Relaxed structures: CdAlSiN3

Biaxial strain was applied to CdAlSiN3 in the (100) plane. Positive strain is tensile. Indices refer to the conventional cell of the ordered crystal (P21). The atoms and the rest of the lattice relaxed, so that the only stress is the imposed one.

CdAlSiN3 (P21), -3% biaxial strain in the (100) plane, relaxed in HSE06:
{"group": "P2_1", "cell": {"a": 5.407, "b": 4.898, "c": 5.613, "beta": 118.59}, "sites": [["Al", "2a", 0.3421, 0.5268, 0.8294], ["Cd", "2a", 0.003, 0.5101, 0.1672], ["N", "2a", 0.0216, 0.9619, 0.2438], ["N", "2a", 0.3984, 0.9012, 0.8249], ["N", "2a", 0.4004, 0.3776, 0.5517], ["Si", "2a", 0.3457, 0.0247, 0.5148]]}

CdAlSiN3 (P21), -3% biaxial strain in the (100) plane, relaxed in PBEsol:
{"group": "P2_1", "cell": {"a": 5.407, "b": 4.913, "c": 5.617, "beta": 118.58}, "sites": [["Al", "2a", 0.3417, 0.5269, 0.8296], ["Cd", "2a", 0.0026, 0.5112, 0.1661], ["N", "2a", 0.0218, 0.9597, 0.2416], ["N", "2a", 0.3967, 0.9014, 0.8249], ["N", "2a", 0.3975, 0.3784, 0.5495], ["Si", "2a", 0.3454, 0.0248, 0.5144]]}

CdAlSiN3 (P21), -3% biaxial strain in the (100) plane, relaxed in r2SCAN:
{"group": "P2_1", "cell": {"a": 5.416, "b": 4.902, "c": 5.623, "beta": 118.58}, "sites": [["Al", "2a", 0.3425, 0.527, 0.8292], ["Cd", "2a", 0.0033, 0.5093, 0.1664], ["N", "2a", 0.0214, 0.9627, 0.2457], ["N", "2a", 0.3998, 0.9009, 0.8255], ["N", "2a", 0.4017, 0.3775, 0.5528], ["Si", "2a", 0.3461, 0.0249, 0.5155]]}

CdAlSiN3 (P21), -3% biaxial strain in the (100) plane, relaxed in HSEsol:
{"group": "P2_1", "cell": {"a": 5.375, "b": 4.874, "c": 5.583, "beta": 118.56}, "sites": [["Al", "2a", 0.3419, 0.5266, 0.8297], ["Cd", "2a", 0.0032, 0.5101, 0.1671], ["N", "2a", 0.0217, 0.9606, 0.2417], ["N", "2a", 0.3967, 0.9018, 0.8246], ["N", "2a", 0.3983, 0.3785, 0.5501], ["Si", "2a", 0.3452, 0.0248, 0.5142]]}

CdAlSiN3 (P21), -1.5% biaxial strain in the (100) plane, relaxed in HSE06:
{"group": "P2_1", "cell": {"a": 5.49, "b": 4.974, "c": 5.581, "beta": 119.3}, "sites": [["Al", "2a", 0.3401, 0.5281, 0.8282], ["Cd", "2a", 0.0007, 0.0137, 0.8319], ["N", "2a", 0.02, 0.9622, 0.2427], ["N", "2a", 0.3962, 0.8989, 0.8246], ["N", "2a", 0.4026, 0.375, 0.5519], ["Si", "2a", 0.3465, 0.0245, 0.5139]]}

CdAlSiN3 (P21), -1.5% biaxial strain in the (100) plane, relaxed in PBEsol:
{"group": "P2_1", "cell": {"a": 5.49, "b": 4.989, "c": 5.582, "beta": 119.3}, "sites": [["Al", "2a", 0.3395, 0.5282, 0.8283], ["Cd", "2a", 0.001, 0.0149, 0.8327], ["N", "2a", 0.02, 0.96, 0.2404], ["N", "2a", 0.3944, 0.8991, 0.8246], ["N", "2a", 0.3999, 0.3756, 0.5498], ["Si", "2a", 0.3462, 0.0246, 0.5135]]}

CdAlSiN3 (P21), -1.5% biaxial strain in the (100) plane, relaxed in r2SCAN:
{"group": "P2_1", "cell": {"a": 5.499, "b": 4.978, "c": 5.591, "beta": 119.29}, "sites": [["Al", "2a", 0.3405, 0.5282, 0.8281], ["Cd", "2a", 0.0005, 0.0129, 0.8327], ["N", "2a", 0.0198, 0.9632, 0.2445], ["N", "2a", 0.3977, 0.8986, 0.8251], ["N", "2a", 0.4039, 0.3749, 0.553], ["Si", "2a", 0.3469, 0.0247, 0.5146]]}

CdAlSiN3 (P21), -1.5% biaxial strain in the (100) plane, relaxed in HSEsol:
{"group": "P2_1", "cell": {"a": 5.458, "b": 4.95, "c": 5.549, "beta": 119.28}, "sites": [["Al", "2a", 0.3398, 0.5279, 0.8285], ["Cd", "2a", 0.0005, 0.0138, 0.8319], ["N", "2a", 0.02, 0.9608, 0.2407], ["N", "2a", 0.3944, 0.8994, 0.8244], ["N", "2a", 0.4007, 0.3758, 0.5502], ["Si", "2a", 0.346, 0.0246, 0.5134]]}

CdAlSiN3 (P21), +1.5% biaxial strain in the (100) plane, relaxed in HSE06:
{"group": "P2_1", "cell": {"a": 5.539, "b": 5.125, "c": 5.543, "beta": 118.61}, "sites": [["Al", "2a", 0.4892, 0.5299, 0.6629], ["Cd", "2a", 0.1762, 0.52, 0.0072], ["N", "2a", 0.1455, 0.3706, 0.5939], ["N", "2a", 0.2237, 0.963, 0.983], ["N", "2a", 0.4311, 0.8952, 0.6068], ["Si", "2a", 0.1648, 0.0237, 0.6524]]}

CdAlSiN3 (P21), +1.5% biaxial strain in the (100) plane, relaxed in PBEsol:
{"group": "P2_1", "cell": {"a": 5.535, "b": 5.141, "c": 5.54, "beta": 118.56}, "sites": [["Al", "2a", 0.4896, 0.53, 0.6637], ["Cd", "2a", 0.1761, 0.5214, 0.0074], ["N", "2a", 0.1459, 0.3709, 0.5962], ["N", "2a", 0.2213, 0.9608, 0.9833], ["N", "2a", 0.4331, 0.8953, 0.6088], ["Si", "2a", 0.1645, 0.0238, 0.6527]]}

CdAlSiN3 (P21), +1.5% biaxial strain in the (100) plane, relaxed in r2SCAN:
{"group": "P2_1", "cell": {"a": 5.548, "b": 5.13, "c": 5.552, "beta": 118.6}, "sites": [["Al", "2a", 0.4886, 0.53, 0.6625], ["Cd", "2a", 0.1756, 0.5191, 0.0073], ["N", "2a", 0.1455, 0.3705, 0.5927], ["N", "2a", 0.2254, 0.9642, 0.9832], ["N", "2a", 0.43, 0.8947, 0.6054], ["Si", "2a", 0.165, 0.0239, 0.6521]]}

CdAlSiN3 (P21), +1.5% biaxial strain in the (100) plane, relaxed in HSEsol:
{"group": "P2_1", "cell": {"a": 5.504, "b": 5.101, "c": 5.51, "beta": 118.59}, "sites": [["Al", "2a", 0.4897, 0.5298, 0.6634], ["Cd", "2a", 0.1763, 0.5203, 0.0069], ["N", "2a", 0.1456, 0.3712, 0.5957], ["N", "2a", 0.2217, 0.9615, 0.9832], ["N", "2a", 0.4328, 0.8957, 0.6088], ["Si", "2a", 0.1646, 0.0239, 0.6529]]}

CdAlSiN3 (P21), +3% biaxial strain in the (100) plane, relaxed in HSE06:
{"group": "P2_1", "cell": {"a": 5.526, "b": 5.201, "c": 5.527, "beta": 117.41}, "sites": [["Al", "2a", 0.336, 0.9695, 0.5106], ["Cd", "2a", 0.0099, 0.4773, 0.1791], ["N", "2a", 0.0157, 0.5364, 0.776], ["N", "2a", 0.3922, 0.6064, 0.568], ["N", "2a", 0.4075, 0.1312, 0.8563], ["Si", "2a", 0.3479, 0.4768, 0.8362]]}

CdAlSiN3 (P21), +3% biaxial strain in the (100) plane, relaxed in PBEsol:
{"group": "P2_1", "cell": {"a": 5.521, "b": 5.217, "c": 5.522, "beta": 117.34}, "sites": [["Al", "2a", 0.3352, 0.9693, 0.5102], ["Cd", "2a", 0.01, 0.4757, 0.1792], ["N", "2a", 0.0152, 0.5386, 0.7783], ["N", "2a", 0.3901, 0.6062, 0.5659], ["N", "2a", 0.4054, 0.131, 0.8559], ["Si", "2a", 0.3476, 0.4767, 0.8366]]}

CdAlSiN3 (P21), +3% biaxial strain in the (100) plane, relaxed in r2SCAN:
{"group": "P2_1", "cell": {"a": 5.534, "b": 5.205, "c": 5.536, "beta": 117.4}, "sites": [["Al", "2a", 0.3364, 0.9694, 0.5111], ["Cd", "2a", 0.0101, 0.4782, 0.1787], ["N", "2a", 0.0154, 0.5351, 0.7743], ["N", "2a", 0.3937, 0.6069, 0.5692], ["N", "2a", 0.4087, 0.1312, 0.8562], ["Si", "2a", 0.3482, 0.4767, 0.836]]}

CdAlSiN3 (P21), +3% biaxial strain in the (100) plane, relaxed in HSEsol:
{"group": "P2_1", "cell": {"a": 5.491, "b": 5.176, "c": 5.492, "beta": 117.38}, "sites": [["Al", "2a", 0.49, 0.5305, 0.6645], ["Cd", "2a", 0.1793, 0.5231, 0.0097], ["N", "2a", 0.1439, 0.3693, 0.5942], ["N", "2a", 0.222, 0.962, 0.9846], ["N", "2a", 0.4337, 0.8941, 0.6099], ["Si", "2a", 0.1636, 0.0234, 0.6526]]}

CdAlSiN3 (P21), +3% biaxial strain in the (100) plane, other dimensions held, relaxed in HSE06:
{"group": "P2_1", "cell": {"a": 5.599, "b": 5.201, "c": 5.609, "beta": 118.37}, "sites": [["Al", "2a", 0.4891, 0.5301, 0.6631], ["Cd", "2a", 0.1762, 0.5212, 0.0076], ["N", "2a", 0.1445, 0.3694, 0.5928], ["N", "2a", 0.2245, 0.9636, 0.9823], ["N", "2a", 0.4305, 0.895, 0.6064], ["Si", "2a", 0.1648, 0.023, 0.6522]]}

CdAlSiN3 (P21), +3% biaxial strain in the (100) plane, other dimensions held, relaxed in PBEsol:
{"group": "P2_1", "cell": {"a": 5.597, "b": 5.217, "c": 5.607, "beta": 118.35}, "sites": [["Al", "2a", 0.4896, 0.5302, 0.6639], ["Cd", "2a", 0.1759, 0.5227, 0.0077], ["N", "2a", 0.1449, 0.3697, 0.5951], ["N", "2a", 0.2223, 0.9614, 0.9826], ["N", "2a", 0.4325, 0.8952, 0.6084], ["Si", "2a", 0.1645, 0.0232, 0.6525]]}

CdAlSiN3 (P21), +3% biaxial strain in the (100) plane, other dimensions held, relaxed in r2SCAN:
{"group": "P2_1", "cell": {"a": 5.608, "b": 5.205, "c": 5.618, "beta": 118.37}, "sites": [["Al", "2a", 0.4886, 0.5302, 0.6627], ["Cd", "2a", 0.1756, 0.5202, 0.0077], ["N", "2a", 0.1445, 0.3694, 0.5916], ["N", "2a", 0.2263, 0.9649, 0.9825], ["N", "2a", 0.4294, 0.8945, 0.6049], ["Si", "2a", 0.165, 0.0232, 0.6519]]}

CdAlSiN3 (P21), +3% biaxial strain in the (100) plane, other dimensions held, relaxed in HSEsol:
{"group": "P2_1", "cell": {"a": 5.565, "b": 5.176, "c": 5.577, "beta": 118.37}, "sites": [["Al", "2a", 0.4897, 0.5301, 0.6636], ["Cd", "2a", 0.1762, 0.5215, 0.0073], ["N", "2a", 0.1446, 0.37, 0.5947], ["N", "2a", 0.2225, 0.962, 0.9825], ["N", "2a", 0.4323, 0.8956, 0.6085], ["Si", "2a", 0.1646, 0.0232, 0.6527]]}
